Relaxed crystal structures

TlV3O6(SeO3)2 (P63), relaxed in r2SCAN+rVV10:
{"group": "P6_3", "cell": {"a": 7.06, "c": 11.287}, "sites": [["Tl", "2b", "1/3", "2/3", 0], ["V", "6c", 0.1233, 0.3343, 0.3454], ["Se", "2a", 0, 0, 0.1202], ["Se", "2b", "1/3", "2/3", 0.5762], ["O", "6c", 0.0797, 0.5396, 0.3193], ["O", "6c", 0.1179, 0.8656, 0.1866], ["O", "6c", 0.1239, 0.8707, 0.8792], ["O", "6c", 0.1983, 0.7828, 0.5108]]}

VSeS (P3m1), relaxed in r2SCAN+rVV10:
{"group": "P3m1", "cell": {"a": 3.333, "c": 5.95}, "sites": [["V", "1a", 0, 0, 0], ["S", "1b", "1/3", "2/3", 0.2259], ["Se", "1c", "2/3", "1/3", 0.7306]]}

VMoSeS3 (P3m1), relaxed in r2SCAN+rVV10:
{"group": "P3m1", "cell": {"a": 3.208, "c": 12.478}, "sites": [["Mo", "1b", "1/3", "2/3", 0.25], ["S", "1c", "2/3", "1/3", 0.1262], ["S", "1c", "2/3", "1/3", 0.3738], ["S", "1b", "1/3", "2/3", 0.6222], ["V", "1c", "2/3", "1/3", 0.7371], ["Se", "1b", "1/3", "2/3", 0.8692]]}

V4SeS7 (P63mc), relaxed in r2SCAN+rVV10:
{"group": "P6_3mc", "cell": {"a": 6.386, "c": 12.318}, "sites": [["V", "2b", "1/3", "2/3", 0.25], ["V", "6c", 0.835, 0.165, 0.25], ["S", "2b", "1/3", "2/3", 0.8664], ["S", "6c", 0.8335, 0.1665, 0.87], ["Se", "2b", "1/3", "2/3", 0.6166], ["S", "6c", 0.8332, 0.1668, 0.6298]]}

V14Se3S25 (P3), relaxed in r2SCAN+rVV10:
{"group": "P3", "cell": {"a": 8.437, "c": 12.678}, "sites": [["V", "1c", "2/3", "1/3", 0.25], ["V", "3d", 0.8096, 0.7622, 0.2498], ["V", "3d", 0.0889, 0.6174, 0.2497], ["Se", "1b", "1/3", "2/3", 0.3763], ["Se", "1b", "1/3", "2/3", 0.1233], ["S", "3d", 0.4764, 0.0973, 0.3668], ["S", "3d", 0.7633, 0.9528, 0.3664], ["S", "3d", 0.4767, 0.0978, 0.1329], ["S", "3d", 0.7633, 0.9527, 0.1334], ["V", "1b", "1/3", "2/3", 0.7519], ["V", "3d", 0.7619, 0.8099, 0.7516], ["V", "3d", 0.6183, 0.0924, 0.7509], ["Se", "1c", "2/3", "1/3", 0.6207], ["S", "1c", "2/3", "1/3", 0.8641], ["S", "3d", 0.0957, 0.4763, 0.8682], ["S", "3d", 0.9514, 0.7614, 0.8677], ["S", "3d", 0.0974, 0.4765, 0.6347], ["S", "3d", 0.952, 0.763, 0.6349]]}

V14Se3S33 (P1), relaxed in r2SCAN+rVV10:
{"group": "P1", "cell": {"a": 8.407, "b": 8.391, "c": 16.368, "alpha": 89.37, "beta": 89.82, "gamma": 120.02}, "sites": [["V", "1a", 0.3333, 0.6667, 0.0671], ["V", "1a", 0.4756, 0.0951, 0.0669], ["V", "1a", 0.619, 0.5236, 0.0671], ["V", "1a", 0.7621, 0.9525, 0.0669], ["V", "1a", 0.9046, 0.3811, 0.0665], ["V", "1a", 0.0476, 0.8095, 0.0664], ["V", "1a", 0.1903, 0.2383, 0.0664], ["V", "1a", 0.6583, 0.321, 0.4393], ["V", "1a", 0.8008, 0.7499, 0.4398], ["V", "1a", 0.9438, 0.1785, 0.4399], ["V", "1a", 0.0866, 0.6075, 0.4403], ["V", "1a", 0.2296, 0.0358, 0.4395], ["V", "1a", 0.3721, 0.464, 0.4393], ["V", "1a", 0.5153, 0.8921, 0.4385], ["S", "1a", 0.6676, 0.3355, 0.976], ["S", "1a", 0.811, 0.7642, 0.9768], ["S", "1a", 0.9543, 0.1939, 0.9759], ["S", "1a", 0.0983, 0.622, 0.976], ["S", "1a", 0.2398, 0.0511, 0.9763], ["S", "1a", 0.3838, 0.4801, 0.9762], ["S", "1a", 0.526, 0.9076, 0.9765], ["S", "1a", 0.6648, 0.3303, 0.1572], ["S", "1a", 0.8079, 0.7591, 0.1575], ["S", "1a", 0.9506, 0.1879, 0.157], ["S", "1a", 0.0929, 0.6162, 0.1571], ["S", "1a", 0.2356, 0.0446, 0.1572], ["S", "1a", 0.3788, 0.473, 0.1573], ["S", "1a", 0.5219, 0.902, 0.1574], ["S", "1a", 0.3255, 0.6569, 0.349], ["S", "1a", 0.4694, 0.0863, 0.3486], ["S", "1a", 0.6125, 0.5148, 0.3491], ["S", "1a", 0.756, 0.9434, 0.3489], ["S", "1a", 0.8986, 0.3722, 0.3495], ["S", "1a", 0.0409, 0.8003, 0.3493], ["S", "1a", 0.1835, 0.2288, 0.349], ["S", "1a", 0.3235, 0.6519, 0.5304], ["S", "1a", 0.4666, 0.0786, 0.5291], ["S", "1a", 0.6077, 0.5073, 0.53], ["S", "1a", 0.7502, 0.9371, 0.53], ["S", "1a", 0.8939, 0.3664, 0.5308], ["S", "1a", 0.0366, 0.7963, 0.5302], ["S", "1a", 0.18, 0.2237, 0.5298], ["Se", "1a", 0.3334, 0.9126, 0.7773], ["S", "1a", 0.3622, 0.1558, 0.7102], ["Se", "1a", 0.2288, 0.2856, 0.7759], ["S", "1a", 0.9516, 0.1686, 0.7233], ["S", "1a", 0.775, 0.9483, 0.7936], ["Se", "1a", 0.7079, 0.6906, 0.7303], ["S", "1a", 0.8694, 0.5793, 0.7887], ["S", "1a", 0.1062, 0.6622, 0.7236]]}

K2AgVSe4 (Fddd), relaxed in r2SCAN+rVV10:
{"group": "Fddd", "origin": 2, "cell": {"a": 5.965, "b": 17.421, "c": 25.971}, "sites": [["Ag", "8a", 0.125, 0.125, 0.125], ["V", "8b", 0.125, 0.125, 0.625], ["K", "16g", 0.125, 0.125, 0.4712], ["Se", "32h", 0.4171, 0.2038, 0.1774]]}

K2AgVSe4 (Fddd), no spin, relaxed in r2SCAN+rVV10:
{"group": "Fddd", "origin": 2, "cell": {"a": 5.95, "b": 13.201, "c": 22.813}, "sites": [["Ag", "8a", 0.125, 0.125, 0.125], ["V", "8b", 0.125, 0.125, 0.625], ["K", "16g", 0.125, 0.125, 0.442], ["Se", "32h", 0.8334, 0.2294, 0.1848]]}

V6SeS11 (Pmn21), relaxed in r2SCAN+rVV10:
{"group": "Pmn2_1", "cell": {"a": 9.568, "b": 5.524, "c": 12.162}, "sites": [["V", "2a", 0, 0.2453, 0], ["V", "4b", 0.3337, 0.2505, -0.0004], ["V", "2a", 0, 0.25, 0.4998], ["V", "4b", 0.1693, 0.752, 0.0002], ["Se", "2a", 0, 0.5833, 0.1348], ["S", "4b", 0.3349, 0.583, 0.1217], ["S", "2a", 0, 0.9165, 0.6213], ["S", "4b", 0.1683, 0.0837, 0.1215], ["S", "2a", 0, 0.5832, 0.8826], ["S", "4b", 0.3333, 0.584, 0.8784], ["S", "2a", 0, 0.9172, 0.3785], ["S", "4b", 0.167, 0.0832, 0.8781]]}

V6SeS11 (P31m), relaxed in r2SCAN+rVV10:
{"group": "P31m", "cell": {"a": 5.666, "c": 11.559}, "sites": [["V", "3c", 0.3523, 0, 0], ["Se", "1a", 0, 0, 0.1322], ["S", "2b", "1/3", "2/3", 0.126], ["S", "3c", 0.6721, 0, 0.8785], ["V", "3c", 0.3273, 0, 0.5057], ["S", "1a", 0, 0, 0.6299], ["S", "2b", "1/3", "2/3", 0.627], ["S", "3c", 0.6656, 0, 0.3831]]}

V6SeS11 (Pm), relaxed in r2SCAN+rVV10:
{"group": "Pm", "cell": {"a": 5.686, "b": 9.847, "c": 5.78, "beta": 90.05}, "sites": [["V", "1a", 0.018, 0, 0], ["V", "2c", -0.0114, 0.3159, 0.014], ["V", "1b", 0.4477, 0.5, 0.0047], ["V", "2c", 0.4783, 0.1787, -0.0064], ["S", "1a", 0.3236, 0, 0.2471], ["S", "2c", 0.316, 0.3319, 0.2583], ["Se", "1b", 0.8146, 0.5, 0.2581], ["S", "2c", 0.8174, 0.1622, 0.2483], ["S", "1a", 0.6553, 0, 0.7803], ["S", "2c", 0.6513, 0.3363, 0.764], ["S", "1b", 0.14, 0.5, 0.7654], ["S", "2c", 0.1533, 0.1661, 0.7468]]}

V6SeS11 (Pm), relaxed in r2SCAN+rVV10:
{"group": "Pm", "cell": {"a": 5.521, "b": 9.564, "c": 6.368, "beta": 106.71}, "sites": [["V", "1a", 0.9953, 0, 0], ["V", "2c", 0.0012, 0.3339, -0.0014], ["V", "1b", 0.5004, 0.5, -0.0028], ["V", "2c", 0.5019, 0.1695, -0.0011], ["Se", "1a", 0.4228, 0, 0.2685], ["S", "2c", 0.4144, 0.3351, 0.2414], ["S", "1b", 0.914, 0.5, 0.2409], ["S", "2c", 0.9144, 0.1684, 0.2422], ["S", "1a", 0.2548, 0, 0.7657], ["S", "2c", 0.2534, 0.3338, 0.7555], ["S", "1b", 0.7542, 0.5, 0.756], ["S", "2c", 0.7535, 0.1675, 0.7571]]}
